Relaxed structures from a DFT study of HfF4 adsorbed on Si(100)-(2×1), with one Cl on each dimer atom

They can include metastable forms and reference structures, such as a clean host or a free molecule. Learned potentials proposed many of the starting structures, and made any amorphous part.

A slab (Cl8F4H16HfSi56), relaxed in r2SCAN+rVV10 with the first 32 atoms held:
85
Lattice="10.8715 0 0 0 10.8715 0 0 0 32" pbc="T T F"
H 0.805 0.805 5.004
H 6.24 0.804 5
H 1.913 1.913 5.004
H 7.35 1.914 5
H 3.523 3.523 5.004
H 8.958 3.522 5
H 4.63 4.63 5.004
H 10.068 4.632 5
H 0.804 6.24 5
H 6.241 6.241 5.004
H 7.348 7.348 5.004
H 1.914 7.35 5
H 3.522 8.958 5
H 8.959 8.959 5.004
H 4.632 10.068 5
H 10.066 10.066 5.004
Si 0 0 5.927
Si 5.436 0 5.927
Si 2.718 2.718 5.927
Si 8.154 2.718 5.927
Si 0 5.436 5.927
Si 5.436 5.436 5.927
Si 2.718 8.154 5.927
Si 8.154 8.154 5.927
Si 4.077 1.359 7.286
Si 9.513 1.359 7.286
Si 1.359 4.077 7.286
Si 6.795 4.077 7.286
Si 4.077 6.795 7.286
Si 9.513 6.795 7.286
Si 1.359 9.513 7.286
Si 6.795 9.513 7.286
Si 8.13 0.027 8.642
Si 5.457 2.7 8.644
Si 10.845 2.742 8.642
Si 8.172 5.415 8.644
Si 2.701 5.456 8.644
Si 0.026 8.131 8.641
Si 5.416 8.171 8.644
Si 2.741 10.846 8.64
Si 1.356 1.357 9.91
Si 4.081 4.08 9.932
Si 6.792 6.791 9.932
Si 9.515 9.516 9.91
Si 6.794 1.367 10.079
Si 9.505 4.078 10.079
Si 1.364 6.793 10.076
Si 4.079 9.508 10.076
Si -0.001 0.001 11.233
Si 2.714 2.709 11.232
Si 8.163 8.158 11.232
Si 5.44 5.432 11.274
Si 5.434 0.003 11.465
Si 8.142 2.73 11.489
Si 10.869 5.438 11.465
Si 2.723 8.149 11.479
Si 9.577 1.294 12.714
Si 4.004 1.42 12.714
Si 1.413 4 12.704
Si 9.452 6.868 12.714
Si 6.872 9.459 12.703
Si 1.292 9.579 12.712
Si 6.725 4.147 12.778
Si 4.142 6.729 12.755
Si 2.211 0.496 13.932
Si 0.502 2.205 13.93
Si 3.207 4.902 13.922
Si 5.971 7.665 13.92
Si 10.375 8.661 13.932
Si 8.666 10.37 13.929
Si 4.922 3.185 13.969
Si 7.687 5.949 13.969
F 5.35 5.522 15.688
Cl 5.394 2.495 15.847
Cl 2.428 5.432 15.807
Cl 8.376 5.479 15.848
Cl 5.442 8.444 15.806
Cl 0.007 2.679 15.869
Cl 0.01 8.206 15.87
Cl 2.667 10.86 15.87
Cl 8.193 10.864 15.868
Hf 4.742 6.135 17.452
F 3.441 7.438 17.919
F 4.243 4.572 18.375
F 6.306 6.63 18.375

A slab (Cl8F4H16HfSi56), relaxed in r2SCAN+rVV10 with the first 32 atoms held:
85
Lattice="10.8715 0 0 0 10.8715 0 0 0 32" pbc="T T F"
H 0.805 0.805 5.004
H 6.24 0.804 5
H 1.913 1.913 5.004
H 7.35 1.914 5
H 3.523 3.523 5.004
H 8.958 3.522 5
H 4.63 4.63 5.004
H 10.068 4.632 5
H 0.804 6.24 5
H 6.241 6.241 5.004
H 7.348 7.348 5.004
H 1.914 7.35 5
H 3.522 8.958 5
H 8.959 8.959 5.004
H 4.632 10.068 5
H 10.066 10.066 5.004
Si 0 0 5.927
Si 5.436 0 5.927
Si 2.718 2.718 5.927
Si 8.154 2.718 5.927
Si 0 5.436 5.927
Si 5.436 5.436 5.927
Si 2.718 8.154 5.927
Si 8.154 8.154 5.927
Si 4.077 1.359 7.286
Si 9.513 1.359 7.286
Si 1.359 4.077 7.286
Si 6.795 4.077 7.286
Si 4.077 6.795 7.286
Si 9.513 6.795 7.286
Si 1.359 9.513 7.286
Si 6.795 9.513 7.286
Si 8.132 0.022 8.644
Si 5.458 2.695 8.642
Si 10.85 2.74 8.644
Si 8.176 5.414 8.641
Si 2.696 5.457 8.643
Si 0.021 8.132 8.642
Si 5.414 8.176 8.643
Si 2.739 10.851 8.643
Si 1.36 1.36 9.925
Si 4.078 4.077 9.921
Si 6.798 6.796 9.921
Si 9.513 9.513 9.923
Si 6.794 1.359 10.079
Si 9.509 4.076 10.078
Si 1.357 6.794 10.076
Si 4.076 9.515 10.077
Si 0.001 -0.001 11.246
Si 2.721 2.719 11.246
Si 5.442 5.434 11.239
Si 8.154 8.155 11.246
Si 5.435 0.001 11.477
Si 8.151 2.718 11.478
Si 10.866 5.439 11.472
Si 2.715 8.156 11.47
Si 9.575 1.29 12.726
Si 4.01 1.424 12.731
Si 1.411 4.006 12.72
Si 6.726 4.143 12.732
Si 4.147 6.732 12.708
Si 9.443 6.861 12.729
Si 6.857 9.444 12.727
Si 1.292 9.575 12.729
Si 2.215 0.497 13.944
Si 0.504 2.205 13.938
Si 4.925 3.225 13.947
Si 3.215 4.935 13.903
Si 7.648 5.938 13.945
Si 5.936 7.647 13.942
Si 10.366 8.655 13.946
Si 8.653 10.366 13.941
Cl 2.734 5.562 15.824
Cl 2.707 0.005 15.878
Cl 8.149 0.002 15.871
Cl 0.012 2.713 15.869
Cl 5.388 2.763 15.896
Cl 8.166 5.444 15.87
Cl 5.435 8.149 15.873
Cl 10.866 8.167 15.883
F 10.744 5.171 17.834
F 2.318 6.997 18.48
F 2.614 3.86 18.645
Hf 1.464 5.348 18.841
F 0.947 5.396 20.651
